Relaxed crystal structures

Co2Ga2GeO8 (C2/m), relaxed in r2SCAN+U:
{"group": "C2/m", "cell": {"a": 11.746, "b": 2.963, "c": 9.311, "beta": 125.35}, "sites": [["Ge", "2d", 0, 0.5, 0.5], ["Ga", "4i", 0.0472, 0, 0.2253], ["Co", "4i", 0.7421, 0, 0.1261], ["O", "4i", 0.854, 0, 0.0384], ["O", "4i", 0.6194, 0, 0.1971], ["O", "4i", 0.3432, 0, 0.272], ["O", "4i", 0.0708, 0, 0.4389]]}

Co2Al2GeO8 (C2/m), relaxed in r2SCAN+U:
{"group": "C2/m", "cell": {"a": 11.585, "b": 2.933, "c": 9.153, "beta": 124.77}, "sites": [["Ge", "2d", 0, 0.5, 0.5], ["Al", "4i", 0.0444, 0, 0.2211], ["Co", "4i", 0.7381, 0, 0.1261], ["O", "4i", 0.8575, 0, 0.0437], ["O", "4i", 0.6095, 0, 0.1939], ["O", "4i", 0.3347, 0, 0.2766], ["O", "4i", 0.0645, 0, 0.4272]]}

Co2Ga2TiO8 (C2/m), relaxed in r2SCAN+U:
{"group": "C2/m", "cell": {"a": 11.826, "b": 2.985, "c": 9.418, "beta": 124.91}, "sites": [["Ti", "2d", 0, 0.5, 0.5], ["Ga", "4i", 0.0455, 0, 0.2199], ["Co", "4i", 0.7387, 0, 0.1221], ["O", "4i", 0.8539, 0, 0.0407], ["O", "4i", 0.615, 0, 0.1897], ["O", "4i", 0.3351, 0, 0.268], ["O", "4i", 0.0675, 0, 0.4294]]}

Co2Ga2GeO8 (C2/m), no spin, relaxed in r2SCAN+U:
{"group": "C2/m", "cell": {"a": 9.97, "b": 5.662, "c": 5.565, "beta": 125.59}, "sites": [["Ge", "2b", 0, 0.5, 0], ["Co", "4e", 0.25, 0.25, 0], ["Ga", "4i", 0.114, 0, 0.3441], ["O", "4i", 0.2575, 0, 0.7701], ["O", "4i", 0.2506, 0, 0.2268], ["O", "8j", 0.9846, 0.2667, 0.2204]]}

MgCo2(AsO4)2 (C2/m), relaxed in r2SCAN+U:
{"group": "C2/m", "cell": {"a": 10.328, "b": 5.981, "c": 5.701, "beta": 127.46}, "sites": [["Mg", "2b", 0, 0.5, 0], ["Co", "4e", 0.25, 0.25, 0], ["As", "4i", 0.1195, 0, 0.3579], ["O", "4i", 0.2503, 0, 0.7415], ["O", "4i", 0.24, 0, 0.2477], ["O", "8j", 0.0058, 0.2353, 0.249]]}

MgCo2V2O8 (C2/m), relaxed in r2SCAN+U:
{"group": "C2/m", "cell": {"a": 10.369, "b": 5.962, "c": 5.778, "beta": 126.81}, "sites": [["Mg", "2b", 0, 0.5, 0], ["Co", "4e", 0.25, 0.25, 0], ["V", "4i", 0.1228, 0, 0.3694], ["O", "4i", 0.2547, 0, 0.7597], ["O", "4i", 0.2353, 0, 0.243], ["O", "8j", 0.0044, 0.2325, 0.2448]]}

NiCo2(AsO4)2 (C2/m), relaxed in r2SCAN+U:
{"group": "C2/m", "cell": {"a": 10.314, "b": 5.945, "c": 5.722, "beta": 127.52}, "sites": [["Ni", "2b", 0, 0.5, 0], ["Co", "4e", 0.25, 0.25, 0], ["As", "4i", 0.1209, 0, 0.3566], ["O", "4i", 0.2495, 0, 0.7397], ["O", "4i", 0.2414, 0, 0.2477], ["O", "8j", 0.0058, 0.2367, 0.2489]]}

NiCo2(PO4)2 (C2/m), relaxed in r2SCAN+U:
{"group": "C2/m", "cell": {"a": 10.073, "b": 5.793, "c": 5.547, "beta": 127.75}, "sites": [["Ni", "2b", 0, 0.5, 0], ["Co", "4e", 0.25, 0.25, 0], ["P", "4i", 0.1218, 0, 0.3607], ["O", "4i", 0.244, 0, 0.7237], ["O", "4i", 0.233, 0, 0.2573], ["O", "8j", 0.014, 0.2204, 0.258]]}

Co2MnGa2O8 (C2/m), relaxed in r2SCAN+U:
{"group": "C2/m", "cell": {"a": 11.691, "b": 2.96, "c": 9.329, "beta": 124.8}, "sites": [["Mn", "2d", 0, 0.5, 0.5], ["Ga", "4i", 0.0451, 0, 0.2258], ["Co", "4i", 0.7424, 0, 0.127], ["O", "4i", 0.8546, 0, 0.0366], ["O", "4i", 0.6203, 0, 0.2011], ["O", "4i", 0.3457, 0, 0.2685], ["O", "4i", 0.0726, 0, 0.4419]]}

NiCo2(AsO4)2 (P21/c), relaxed in r2SCAN+U:
{"group": "P2_1/c", "cell": {"a": 5.983, "b": 4.893, "c": 10.506, "beta": 87.96}, "sites": [["Ni", "2a", 0, 0, 0], ["Co", "4e", 0.2603, 0.9876, 0.2707], ["As", "4e", 0.2458, 0.4322, 0.0926], ["O", "4e", 0.2302, 0.7746, 0.0983], ["O", "4e", 0.2407, 0.1993, 0.4436], ["O", "4e", 0.0178, 0.2563, 0.1595], ["O", "4e", 0.4506, 0.3022, 0.1807]]}
